Relaxed structures from a DFT study of an adatom of O on free-standing monolayer GaS

They can include metastable forms and reference structures, such as a clean host or a free molecule. Learned potentials proposed many of the starting structures, and made any amorphous part.

A slab (Ga72OS72, charge -1, net moment 1 μB), relaxed in r2SCAN+rVV10:
145
Lattice="21.4627 0 0 -10.7314 18.5873 0 0 0 21" pbc="T T F"
S 7.13 2.067 7.916
S 10.726 2.064 7.901
S 14.321 2.062 7.919
S 1.784 5.145 7.943
S 5.361 5.15 7.894
S 12.525 5.15 7.886
S 16.109 5.139 7.892
S -1.768 5.167 7.88
S 8.941 5.152 7.888
S 7.152 8.249 7.871
S 10.733 8.246 7.868
S 14.316 8.243 7.868
S -3.569 8.257 7.861
S 0.006 8.271 7.874
S 3.575 8.267 7.864
S 12.522 11.348 7.862
S -5.36 11.352 7.861
S -1.788 11.368 7.87
S 1.789 11.37 7.876
S 5.362 11.364 7.863
S 8.94 11.35 7.863
S -7.148 14.45 7.863
S -3.583 14.468 7.883
S -0.003 14.469 7.885
S 3.579 14.469 7.891
S 7.151 14.462 7.884
S 10.723 14.454 7.868
S -8.938 17.557 7.925
S -5.38 17.569 7.913
S -1.798 17.565 7.898
S 1.788 17.563 7.9
S 5.375 17.564 7.926
S 0.001 2.03 8.014
S 3.533 2.077 7.982
S 17.912 2.053 7.951
S 8.948 17.572 7.971
Ga -3.558 6.187 8.948
Ga -5.355 9.284 8.935
Ga -1.789 9.297 8.942
Ga 1.789 9.301 8.948
Ga 5.365 9.297 8.936
Ga 8.944 9.285 8.938
Ga 12.527 9.282 8.936
Ga -7.15 12.387 8.934
Ga -3.582 12.395 8.943
Ga -0.003 12.399 8.949
Ga 3.58 12.398 8.949
Ga 7.155 12.393 8.94
Ga 10.732 12.389 8.935
Ga 7.141 0 8.986
Ga 10.726 -0.001 8.974
Ga 17.897 0.005 9.043
Ga 5.341 3.098 9.008
Ga 8.931 3.091 8.975
Ga 12.524 3.089 8.975
Ga 16.126 3.087 9.004
Ga -0.009 6.209 8.974
Ga 3.582 6.206 8.958
Ga 7.149 6.187 8.958
Ga 10.735 6.184 8.954
Ga 14.324 6.179 8.955
Ga -5.381 15.493 8.962
Ga -1.796 15.496 8.961
Ga 1.788 15.496 8.965
Ga 5.372 15.495 8.977
Ga 8.948 15.485 8.977
Ga 12.518 15.478 8.952
Ga -7.174 18.58 9.021
Ga 3.581 18.584 8.99
Ga -1.781 3.114 9.066
Ga 1.743 3.099 9.093
Ga 10.74 18.554 9.141
Ga 5.331 3.093 11.444
Ga 8.929 3.089 11.412
Ga 12.521 3.086 11.411
Ga 16.132 3.08 11.442
Ga -3.556 6.188 11.38
Ga -0.018 6.237 11.41
Ga 7.153 6.188 11.395
Ga 10.737 6.184 11.391
Ga 14.325 6.178 11.391
Ga 3.614 6.265 11.385
Ga -5.356 9.282 11.371
Ga -1.796 9.308 11.38
Ga 1.791 9.312 11.386
Ga 5.376 9.315 11.372
Ga 8.947 9.282 11.374
Ga 12.528 9.277 11.373
Ga -7.144 12.37 11.37
Ga -3.585 12.395 11.38
Ga -0.006 12.401 11.386
Ga 3.578 12.397 11.387
Ga 7.15 12.38 11.376
Ga 10.733 12.374 11.372
Ga 8.933 15.443 11.406
Ga 12.528 15.441 11.379
Ga -5.383 15.488 11.402
Ga -1.799 15.493 11.398
Ga 1.783 15.493 11.403
Ga 5.365 15.485 11.415
Ga -3.598 18.585 11.421
Ga -0.011 18.585 11.411
Ga 3.571 18.582 11.426
Ga -1.695 2.974 11.5
Ga 1.763 3.216 11.546
Ga -7.207 18.564 11.456
Ga 7.162 18.575 11.478
Ga 10.652 18.572 11.599
S 14.316 8.253 12.449
S -5.361 11.341 12.449
S 8.942 11.341 12.445
S 12.525 11.338 12.442
S 3.552 2.063 12.529
S 7.144 2.066 12.497
S 10.722 2.063 12.483
S 14.3 2.062 12.493
S -1.793 5.205 12.47
S 5.366 5.183 12.485
S 8.946 5.163 12.472
S 12.525 5.161 12.47
S 16.111 5.17 12.474
S 1.839 5.335 12.498
S -3.577 8.268 12.451
S -0.004 8.312 12.467
S 3.599 8.319 12.466
S 7.156 8.264 12.45
S 10.736 8.254 12.453
S -1.796 11.373 12.455
S 1.785 11.376 12.458
S 5.366 11.361 12.458
S -7.141 14.405 12.464
S 7.133 14.409 12.478
S 10.734 14.411 12.463
S -3.584 14.453 12.463
S -0.009 14.459 12.468
S 3.565 14.451 12.473
S -8.911 17.422 12.5
S -5.371 17.545 12.493
S 5.333 17.533 12.509
S -1.798 17.552 12.483
S 1.771 17.55 12.487
S 17.877 2.049 12.557
S 8.865 17.429 12.552
S 0.069 2.66 13.036
O 0.198 1.071 13.139

A slab (Ga72OS72, charge -1, net moment 1 μB), relaxed in r2SCAN+rVV10:
145
Lattice="21.4627 0 0 -10.7314 18.5873 0 0 0 21" pbc="T T F"
S -0.013 2.07 7.296
S 3.571 2.058 7.307
S 7.155 2.062 7.302
S 10.737 2.062 7.303
S 14.321 2.058 7.309
S 17.903 2.067 7.3
S -1.787 5.165 7.314
S 1.788 5.16 7.306
S 5.366 5.16 7.302
S 8.945 5.162 7.301
S 12.525 5.16 7.303
S 16.102 5.16 7.307
S -3.575 8.261 7.305
S 0.003 8.261 7.305
S 3.579 8.26 7.304
S 7.157 8.262 7.302
S 10.734 8.262 7.303
S 14.312 8.26 7.305
S -5.362 11.357 7.305
S -1.786 11.358 7.309
S 1.79 11.357 7.305
S 5.369 11.361 7.306
S 8.946 11.368 7.307
S 12.523 11.361 7.307
S -7.148 14.453 7.314
S -3.573 14.455 7.305
S 0.002 14.455 7.305
S 3.577 14.454 7.314
S 7.144 14.466 7.297
S 10.748 14.465 7.297
S -8.942 17.536 7.296
S 5.373 17.539 7.301
S -5.366 17.552 7.307
S -1.786 17.552 7.304
S 1.794 17.552 7.307
S 8.948 17.552 7.354
Ga 0.019 0.007 8.428
Ga 17.879 0.004 8.428
Ga -1.785 3.091 8.394
Ga 1.77 3.082 8.382
Ga 5.359 3.091 8.375
Ga 8.946 3.094 8.374
Ga 12.532 3.091 8.376
Ga 16.12 3.083 8.384
Ga -3.574 6.194 8.383
Ga 0.002 6.194 8.383
Ga 3.574 6.192 8.377
Ga 7.155 6.196 8.374
Ga 10.736 6.196 8.374
Ga 14.317 6.192 8.378
Ga -5.362 9.293 8.379
Ga -1.786 9.29 8.38
Ga 1.79 9.293 8.379
Ga 5.368 9.299 8.377
Ga 8.946 9.304 8.376
Ga 12.523 9.299 8.378
Ga -7.152 12.391 8.384
Ga -3.576 12.391 8.38
Ga 0.005 12.391 8.38
Ga 3.58 12.391 8.383
Ga 7.159 12.415 8.382
Ga 10.732 12.416 8.382
Ga -8.944 15.49 8.394
Ga -5.364 15.488 8.383
Ga -1.786 15.487 8.379
Ga 1.792 15.488 8.383
Ga 5.373 15.49 8.394
Ga 8.946 15.471 8.428
Ga -7.175 18.575 8.382
Ga -3.58 18.582 8.377
Ga 0.008 18.582 8.378
Ga 3.602 18.575 8.384
Ga 1.768 3.074 10.816
Ga 5.359 3.091 10.812
Ga 8.945 3.094 10.811
Ga 12.531 3.091 10.813
Ga 16.121 3.076 10.818
Ga 19.677 3.081 10.836
Ga -3.574 6.192 10.82
Ga 0.003 6.191 10.819
Ga 3.573 6.192 10.814
Ga 7.154 6.196 10.81
Ga 10.736 6.196 10.811
Ga 14.317 6.192 10.814
Ga -5.362 9.293 10.817
Ga -1.786 9.29 10.818
Ga 1.791 9.293 10.817
Ga 5.367 9.3 10.814
Ga 8.945 9.304 10.812
Ga 12.523 9.3 10.814
Ga -7.155 12.392 10.82
Ga -3.577 12.391 10.818
Ga 0.005 12.391 10.818
Ga 3.583 12.392 10.819
Ga 7.165 12.422 10.817
Ga 10.726 12.422 10.817
Ga -5.366 15.49 10.82
Ga -1.786 15.487 10.817
Ga 1.794 15.489 10.82
Ga 5.382 15.496 10.837
Ga 12.508 15.497 10.837
Ga -7.183 18.577 10.817
Ga -3.581 18.581 10.814
Ga 0.008 18.582 10.814
Ga 3.608 18.577 10.818
Ga 8.945 15.57 10.875
Ga 7.221 18.549 10.872
Ga 10.664 18.545 10.875
S 0.001 2.069 11.914
S 3.576 2.062 11.885
S 7.156 2.064 11.883
S 10.734 2.064 11.883
S 14.314 2.062 11.886
S 17.888 2.071 11.914
S -1.786 5.169 11.891
S 1.792 5.16 11.887
S 5.368 5.161 11.883
S 8.945 5.162 11.882
S 12.522 5.161 11.883
S 16.098 5.161 11.888
S -3.575 8.262 11.891
S 0.003 8.261 11.891
S 3.58 8.259 11.886
S 7.157 8.261 11.883
S 10.733 8.261 11.883
S 14.31 8.26 11.887
S -5.362 11.356 11.891
S -1.786 11.357 11.888
S 1.79 11.356 11.891
S 5.371 11.358 11.887
S 8.945 11.362 11.885
S 12.52 11.358 11.887
S -7.145 14.452 11.892
S -3.573 14.455 11.891
S 0 14.455 11.891
S 3.573 14.452 11.892
S 7.152 14.454 11.915
S 10.738 14.454 11.915
S -8.936 17.55 11.915
S 5.362 17.55 11.914
S -5.365 17.555 11.887
S -1.787 17.554 11.886
S 1.791 17.555 11.888
S 8.935 17.56 12.203
O 8.915 17.573 13.704

A slab (Ga72OS72, charge -1, net moment 1 μB), relaxed in HSE06:
145
Lattice="21.5908 0 0 -10.7954 18.6982 0 0 0 21" pbc="T T F"
S 7.176 2.081 7.92
S 10.791 2.077 7.905
S 14.407 2.077 7.927
S -1.779 5.204 7.883
S 5.395 5.183 7.9
S 8.995 5.185 7.891
S 12.6 5.183 7.891
S 16.205 5.172 7.902
S -3.591 8.309 7.87
S 0.006 8.322 7.882
S 3.596 8.318 7.87
S 7.196 8.303 7.875
S 10.798 8.299 7.872
S 14.401 8.297 7.875
S -5.392 11.424 7.869
S -1.799 11.438 7.877
S 1.8 11.44 7.882
S 5.395 11.435 7.869
S 8.995 11.423 7.871
S 12.597 11.421 7.87
S -7.192 14.541 7.878
S 10.788 14.545 7.886
S -3.604 14.556 7.892
S -0.002 14.558 7.891
S 3.6 14.558 7.898
S 7.195 14.553 7.897
S -8.994 17.667 7.945
S -5.412 17.675 7.924
S -1.808 17.671 7.905
S 1.8 17.669 7.907
S 5.409 17.672 7.941
S 0.001 2.045 8.034
S 3.558 2.09 7.993
S 18.016 2.067 7.962
S 1.796 5.178 7.951
S 9.004 17.68 7.994
Ga -3.577 6.225 8.95
Ga 10.8 6.225 8.948
Ga -5.388 9.343 8.935
Ga 8.999 9.345 8.934
Ga 12.602 9.341 8.934
Ga -1.799 9.355 8.941
Ga 1.8 9.358 8.945
Ga 5.398 9.356 8.932
Ga -7.192 12.464 8.936
Ga -3.602 12.471 8.943
Ga -0.003 12.475 8.947
Ga 3.601 12.475 8.947
Ga 7.197 12.469 8.94
Ga 10.797 12.466 8.938
Ga 7.186 0.003 8.984
Ga 10.792 0.002 8.972
Ga 14.397 0 8.991
Ga 5.379 3.119 9.005
Ga 8.987 3.112 8.969
Ga 12.599 3.111 8.972
Ga 16.22 3.108 9.007
Ga -0.01 6.246 8.974
Ga 3.603 6.245 8.956
Ga 7.193 6.227 8.953
Ga 14.409 6.22 8.953
Ga -5.41 15.587 8.966
Ga -1.805 15.59 8.961
Ga 1.799 15.591 8.964
Ga 5.402 15.59 8.98
Ga 9.001 15.579 8.988
Ga 12.593 15.576 8.962
Ga -7.215 18.692 9.026
Ga 18.006 0.01 9.053
Ga -1.797 3.138 9.069
Ga 1.76 3.122 9.095
Ga 10.8 18.671 9.157
Ga 7.182 0 11.444
Ga 10.787 0 11.433
Ga 8.985 3.112 11.43
Ga 12.593 3.109 11.432
Ga -3.576 6.226 11.407
Ga 7.198 6.23 11.414
Ga 10.801 6.226 11.409
Ga 14.409 6.221 11.413
Ga -0.021 6.271 11.435
Ga 3.635 6.302 11.409
Ga -5.387 9.34 11.395
Ga 9.001 9.341 11.394
Ga 12.602 9.337 11.394
Ga -1.805 9.364 11.404
Ga 1.801 9.368 11.407
Ga 5.407 9.371 11.392
Ga -7.186 12.446 11.396
Ga 10.798 12.45 11.399
Ga -3.604 12.47 11.404
Ga -0.006 12.476 11.408
Ga 3.598 12.473 11.409
Ga 7.191 12.454 11.401
Ga 8.983 15.533 11.442
Ga 12.606 15.536 11.413
Ga -5.41 15.58 11.43
Ga -1.807 15.587 11.422
Ga 1.793 15.587 11.426
Ga 5.395 15.579 11.442
Ga -1.72 2.988 11.522
Ga 5.372 3.115 11.465
Ga 16.219 3.105 11.469
Ga -7.244 18.676 11.487
Ga 3.592 18.695 11.452
Ga 7.21 18.695 11.51
Ga 1.789 3.243 11.569
Ga 10.715 18.659 11.634
S 3.586 2.081 12.545
S 7.193 2.081 12.509
S 10.786 2.079 12.496
S 14.377 2.077 12.51
S -1.804 5.236 12.491
S 5.402 5.218 12.496
S 9 5.198 12.481
S 12.597 5.196 12.481
S 16.203 5.207 12.49
S 1.85 5.369 12.519
S -3.598 8.321 12.466
S 7.199 8.316 12.461
S 10.8 8.306 12.464
S 14.4 8.307 12.463
S -0.003 8.362 12.481
S 3.621 8.369 12.479
S -5.392 11.411 12.465
S -1.805 11.441 12.471
S 1.796 11.444 12.472
S 5.397 11.429 12.472
S 8.995 11.41 12.461
S 12.601 11.407 12.458
S -7.179 14.491 12.484
S -3.601 14.54 12.481
S -0.008 14.546 12.483
S 3.584 14.537 12.489
S 7.171 14.493 12.499
S 10.8 14.497 12.485
S -8.956 17.527 12.532
S 5.363 17.64 12.526
S -5.396 17.65 12.511
S -1.805 17.658 12.497
S 1.781 17.656 12.503
S 17.969 2.068 12.582
S 8.913 17.529 12.584
S 0.074 2.671 13.033
O 0.201 1.091 13.131

A slab (Ga72OS72, charge -2), relaxed in r2SCAN+rVV10:
145
Lattice="21.4627 0 0 -10.7314 18.5873 0 0 0 21" pbc="T T F"
S -8.901 17.533 7.737
S 17.916 2.045 7.849
S 7.128 2.071 7.816
S 10.725 2.066 7.801
S 14.322 2.063 7.82
S 5.358 5.15 7.802
S 16.121 5.139 7.809
S -1.767 5.175 7.784
S 8.942 5.155 7.791
S 12.531 5.152 7.79
S 7.153 8.25 7.772
S 10.737 8.248 7.769
S 14.321 8.243 7.775
S -3.567 8.253 7.78
S 0.005 8.266 7.788
S 3.57 8.259 7.77
S -5.358 11.348 7.763
S 12.524 11.349 7.759
S -1.79 11.365 7.774
S 1.784 11.366 7.776
S 5.358 11.36 7.757
S 8.941 11.351 7.756
S -7.141 14.441 7.759
S -3.581 14.466 7.78
S -0.007 14.468 7.784
S 3.569 14.465 7.782
S 7.144 14.456 7.78
S 10.721 14.46 7.769
S -5.375 17.573 7.812
S -1.8 17.566 7.797
S 1.782 17.562 7.796
S 5.368 17.561 7.827
S 8.93 17.567 7.819
S 3.515 2.087 7.928
S 1.775 5.125 7.902
S 0.003 2.004 7.956
Ga -5.35 9.284 8.847
Ga 5.359 9.295 8.834
Ga 8.946 9.291 8.835
Ga 12.532 9.286 8.838
Ga -7.147 12.389 8.835
Ga -3.582 12.395 8.845
Ga 3.576 12.396 8.844
Ga 7.153 12.393 8.833
Ga 10.733 12.401 8.829
Ga -8.935 15.507 8.834
Ga 7.136 0.003 8.886
Ga 10.724 0 8.872
Ga 5.335 3.096 8.921
Ga 8.928 3.091 8.874
Ga 12.53 3.089 8.875
Ga 16.146 3.073 8.908
Ga -3.537 6.179 8.883
Ga -0.024 6.203 8.915
Ga 3.574 6.199 8.876
Ga 7.144 6.186 8.861
Ga 10.741 6.186 8.854
Ga 14.338 6.175 8.863
Ga -1.786 9.293 8.857
Ga 1.784 9.294 8.856
Ga -0.006 12.397 8.85
Ga -5.382 15.497 8.857
Ga -1.8 15.497 8.86
Ga 1.785 15.496 8.861
Ga 5.367 15.493 8.869
Ga 8.94 15.518 8.863
Ga -7.202 18.562 8.917
Ga 3.581 18.584 8.886
Ga 7.184 18.584 8.942
Ga -1.777 3.13 9.033
Ga 1.697 3.068 9.073
Ga 10.776 18.467 9.094
Ga 7.123 0.002 11.321
Ga 10.713 -0.002 11.308
Ga 8.93 3.091 11.311
Ga 12.529 3.088 11.311
Ga 16.164 3.071 11.346
Ga -3.493 6.153 11.322
Ga 7.153 6.192 11.298
Ga 10.745 6.188 11.291
Ga 14.346 6.176 11.298
Ga 3.615 6.274 11.3
Ga -5.347 9.286 11.282
Ga -1.794 9.306 11.296
Ga 1.784 9.31 11.294
Ga 5.375 9.321 11.269
Ga 8.951 9.293 11.271
Ga 12.535 9.287 11.274
Ga -7.15 12.392 11.27
Ga -3.589 12.401 11.283
Ga -0.011 12.401 11.287
Ga 3.573 12.396 11.281
Ga 7.15 12.388 11.268
Ga 10.735 12.396 11.264
Ga -8.951 15.527 11.268
Ga -5.392 15.498 11.297
Ga -1.806 15.496 11.297
Ga 1.778 15.493 11.299
Ga 5.356 15.476 11.306
Ga 8.934 15.489 11.298
Ga 3.561 18.583 11.322
Ga 19.954 2.582 11.421
Ga 5.333 3.095 11.353
Ga -0.057 6.219 11.354
Ga -7.255 18.559 11.361
Ga 7.137 18.553 11.393
Ga 1.743 3.228 11.548
Ga 21.205 0.256 11.577
S 7.16 8.273 12.346
S 10.739 8.26 12.349
S 12.522 11.349 12.338
S 8.945 11.351 12.339
S -7.16 14.431 12.346
S 10.734 14.433 12.338
S 3.581 2.058 12.44
S 7.154 2.068 12.401
S 10.724 2.065 12.38
S 14.3 2.061 12.388
S -1.771 5.169 12.405
S 5.375 5.191 12.395
S 8.952 5.168 12.369
S 12.53 5.164 12.369
S 16.121 5.163 12.379
S 1.85 5.379 12.426
S -3.576 8.272 12.36
S -0.002 8.328 12.383
S 3.607 8.336 12.373
S 14.317 8.257 12.352
S -5.368 11.354 12.35
S -1.8 11.383 12.36
S 1.784 11.381 12.357
S 5.367 11.368 12.352
S 3.555 14.444 12.369
S 7.132 14.412 12.361
S -3.59 14.46 12.362
S -0.015 14.462 12.366
S -8.958 17.475 12.407
S 1.759 17.549 12.384
S 5.298 17.511 12.407
S -5.379 17.551 12.383
S -1.804 17.554 12.381
S 17.865 2.017 12.464
S 8.828 17.425 12.494
S 0.188 2.691 13.178
O 0.355 1.102 13.263

A slab (Ga72OS72, charge -2), relaxed in r2SCAN+rVV10:
145
Lattice="21.4627 0 0 -10.7314 18.5873 0 0 0 21" pbc="T T F"
S 17.897 2.11 7.109
S 5.333 17.523 7.109
S 3.558 2.06 7.223
S 7.141 2.066 7.208
S 10.725 2.067 7.192
S 14.314 2.062 7.184
S -1.785 5.169 7.209
S 1.78 5.152 7.222
S 5.357 5.163 7.213
S 8.935 5.168 7.202
S 12.516 5.168 7.192
S 16.091 5.178 7.192
S -3.581 8.271 7.2
S -0.002 8.263 7.209
S 3.574 8.263 7.215
S 7.15 8.269 7.213
S 10.724 8.272 7.208
S 14.301 8.274 7.199
S -5.376 11.369 7.212
S -1.794 11.362 7.207
S 1.786 11.359 7.209
S 5.371 11.372 7.222
S 8.938 11.378 7.223
S 12.51 11.377 7.218
S -7.174 14.468 7.238
S -3.59 14.461 7.212
S -0.01 14.455 7.2
S 3.573 14.451 7.209
S -5.386 17.555 7.218
S -1.803 17.555 7.199
S 1.773 17.553 7.192
S -0.015 2.029 7.273
S 7.178 14.488 7.273
S 10.712 14.491 7.28
S -8.982 17.554 7.28
S 8.906 17.576 7.275
Ga 16.14 3.078 8.247
Ga 3.616 18.56 8.247
Ga 1.758 3.076 8.315
Ga 5.342 3.089 8.287
Ga 8.939 3.095 8.271
Ga 12.535 3.089 8.257
Ga 19.641 3.079 8.291
Ga -0.009 6.191 8.29
Ga 3.562 6.191 8.288
Ga 7.146 6.201 8.28
Ga 10.732 6.2 8.271
Ga 14.311 6.199 8.268
Ga 17.884 6.193 8.271
Ga -5.371 9.299 8.276
Ga -1.793 9.294 8.279
Ga 1.783 9.297 8.285
Ga 5.362 9.309 8.288
Ga 8.939 9.318 8.287
Ga 12.516 9.312 8.28
Ga -3.586 12.397 8.283
Ga -0.003 12.396 8.279
Ga 3.577 12.402 8.29
Ga 7.158 12.429 8.315
Ga 10.722 12.426 8.315
Ga 14.296 12.406 8.299
Ga -5.384 15.493 8.299
Ga -1.796 15.491 8.276
Ga 1.79 15.492 8.271
Ga 5.366 15.527 8.291
Ga -7.189 18.578 8.315
Ga -3.595 18.582 8.28
Ga -0.002 18.584 8.268
Ga 17.779 0.062 8.362
Ga 12.5 15.501 8.368
Ga 8.94 15.567 8.452
Ga 10.663 18.551 8.452
Ga 16.164 3.04 10.686
Ga 1.749 3.063 10.748
Ga 5.344 3.088 10.724
Ga 8.945 3.094 10.707
Ga 12.544 3.084 10.692
Ga 19.647 3.067 10.738
Ga -0.01 6.187 10.726
Ga 3.561 6.191 10.725
Ga 7.148 6.199 10.716
Ga 10.736 6.196 10.707
Ga 14.32 6.187 10.703
Ga 17.881 6.187 10.709
Ga -5.368 9.294 10.713
Ga -1.793 9.292 10.716
Ga 1.783 9.297 10.722
Ga 5.362 9.31 10.725
Ga 8.94 9.318 10.724
Ga 12.522 9.305 10.716
Ga -3.581 12.394 10.72
Ga 0 12.397 10.716
Ga 3.58 12.405 10.726
Ga 7.164 12.443 10.748
Ga 10.724 12.441 10.747
Ga 14.3 12.401 10.737
Ga -5.378 15.492 10.737
Ga -1.789 15.491 10.713
Ga 1.794 15.498 10.709
Ga 5.379 15.529 10.738
Ga -7.201 18.569 10.747
Ga -3.586 18.58 10.716
Ga 0.014 18.582 10.703
Ga 3.661 18.558 10.686
Ga 12.491 15.506 10.812
Ga 7.479 18.4 10.807
Ga 8.918 15.787 10.931
Ga 10.461 18.461 10.931
S 14.327 2.055 11.744
S 17.89 2.036 11.795
S -0.024 2.081 11.825
S 3.574 2.067 11.809
S 7.156 2.067 11.782
S 10.74 2.067 11.77
S -1.8 5.174 11.787
S 1.783 5.166 11.8
S 5.363 5.165 11.789
S 8.943 5.163 11.779
S 12.523 5.155 11.77
S 16.094 5.15 11.762
S -3.581 8.262 11.784
S -0.005 8.266 11.792
S 3.573 8.264 11.792
S 7.151 8.263 11.789
S 10.731 8.259 11.782
S 14.309 8.255 11.781
S 12.522 11.348 11.799
S -5.361 11.353 11.792
S -1.789 11.359 11.787
S 1.782 11.361 11.792
S 5.36 11.362 11.8
S 8.94 11.361 11.809
S -7.132 14.444 11.826
S -3.569 14.456 11.792
S -0.003 14.46 11.784
S 3.562 14.462 11.787
S 7.129 14.47 11.825
S -5.355 17.558 11.799
S -1.783 17.558 11.781
S 1.798 17.564 11.762
S 5.394 17.565 11.795
S 10.74 14.43 11.854
S -8.915 17.561 11.854
S 9.269 17.366 12.659
O 10.021 16.932 13.891

A slab (Ga72OS72, charge -2), relaxed in r2SCAN+rVV10:
145
Lattice="21.4627 0 0 -10.7314 18.5873 0 0 0 21" pbc="T T F"
S -8.862 17.523 7.817
S 7.145 2.077 7.938
S 10.746 2.07 7.926
S 5.356 5.14 7.947
S 8.949 5.159 7.923
S 12.54 5.157 7.93
S -3.564 8.247 7.947
S 3.56 8.233 7.921
S 7.15 8.24 7.912
S 10.74 8.25 7.905
S 14.323 8.247 7.922
S -1.781 11.341 7.923
S 1.783 11.339 7.918
S 5.352 11.336 7.891
S 8.941 11.344 7.891
S -5.355 11.351 7.897
S 12.525 11.352 7.892
S -7.132 14.444 7.882
S 3.574 14.449 7.915
S 7.134 14.437 7.906
S -3.56 14.451 7.895
S 0.007 14.452 7.91
S 10.718 14.457 7.899
S 8.919 17.546 7.949
S -5.341 17.567 7.918
S -1.77 17.558 7.903
S 1.804 17.557 7.919
S 14.344 2.067 7.967
S 17.938 2.058 8.049
S -1.77 5.146 8.031
S 16.13 5.149 7.974
S 0 8.224 7.978
S 5.379 17.556 7.955
S 0.019 1.99 8.078
S 3.527 2.081 8.073
S 1.764 5.098 8.104
Ga -8.933 15.511 8.936
Ga 7.174 0.004 8.989
Ga 10.747 -0.001 8.987
Ga 8.947 3.094 9
Ga 12.545 3.094 9.012
Ga 3.575 6.181 9.048
Ga 7.145 6.177 9.001
Ga 10.746 6.188 8.991
Ga 14.34 6.182 9.016
Ga -5.35 9.291 8.995
Ga -1.782 9.275 9.033
Ga 1.783 9.272 9.017
Ga 5.348 9.273 8.978
Ga 8.943 9.283 8.972
Ga 12.532 9.29 8.977
Ga -7.145 12.393 8.963
Ga -3.571 12.385 8.977
Ga 0.001 12.382 8.989
Ga 3.573 12.377 8.978
Ga 7.142 12.373 8.964
Ga 10.731 12.394 8.962
Ga -5.354 15.491 8.962
Ga -1.782 15.491 8.976
Ga 1.793 15.489 8.987
Ga 5.365 15.488 9.001
Ga 8.923 15.493 8.993
Ga -7.165 18.553 9.019
Ga 3.597 18.58 9.02
Ga 5.353 3.09 9.064
Ga 16.149 3.09 9.077
Ga -3.551 6.189 9.091
Ga 10.806 18.427 9.111
Ga 7.183 18.581 9.105
Ga -1.732 3.09 9.225
Ga -0.019 6.179 9.16
Ga 1.707 3.033 9.262
Ga 7.202 0.01 11.421
Ga 10.742 0 11.423
Ga 8.951 3.098 11.437
Ga 12.543 3.096 11.447
Ga 7.151 6.181 11.438
Ga 10.747 6.193 11.427
Ga -5.366 9.33 11.428
Ga 5.359 9.293 11.413
Ga 8.946 9.287 11.407
Ga 12.53 9.301 11.413
Ga -7.163 12.427 11.397
Ga -3.579 12.398 11.415
Ga -0.004 12.393 11.425
Ga 3.568 12.377 11.415
Ga 7.132 12.361 11.398
Ga 10.728 12.399 11.396
Ga -5.348 15.492 11.398
Ga -1.786 15.494 11.414
Ga 1.783 15.488 11.425
Ga 5.341 15.464 11.441
Ga 8.889 15.457 11.426
Ga 12.468 15.551 11.369
Ga 20.957 0.208 11.454
Ga 5.345 3.087 11.497
Ga 16.164 3.098 11.513
Ga -3.511 6.222 11.529
Ga 3.593 6.239 11.471
Ga 14.341 6.19 11.453
Ga -1.79 9.297 11.474
Ga 1.78 9.292 11.455
Ga -7.086 18.546 11.465
Ga 7.085 18.535 11.547
Ga 3.563 18.577 11.457
Ga 19.904 2.456 11.561
Ga -0.079 6.17 11.603
Ga 1.66 3.102 11.74
S -7.166 14.495 12.449
S 7.184 2.06 12.523
S 10.74 2.062 12.504
S 14.306 2.057 12.528
S 5.386 5.172 12.544
S 8.96 5.167 12.504
S 12.525 5.168 12.512
S 3.602 8.312 12.531
S 7.16 8.263 12.484
S 10.738 8.267 12.487
S 14.306 8.28 12.496
S -3.618 8.35 12.54
S 5.358 11.345 12.489
S -5.388 11.407 12.488
S -1.795 11.392 12.505
S 1.785 11.375 12.502
S 8.941 11.35 12.47
S 12.519 11.372 12.473
S 3.548 14.427 12.498
S 7.108 14.379 12.496
S 10.723 14.449 12.464
S -3.57 14.459 12.484
S -0.007 14.46 12.493
S -5.262 17.532 12.5
S 1.764 17.544 12.512
S -1.76 17.551 12.501
S 3.607 2.012 12.573
S 17.846 1.996 12.631
S 16.098 5.183 12.554
S 1.864 5.287 12.585
S 0.008 8.328 12.562
S 8.761 17.377 12.629
S 5.256 17.481 12.569
S -1.85 5.29 12.667
S -8.669 17.419 12.738
O -9.816 18.521 12.698
S 0.01 2.693 13.183
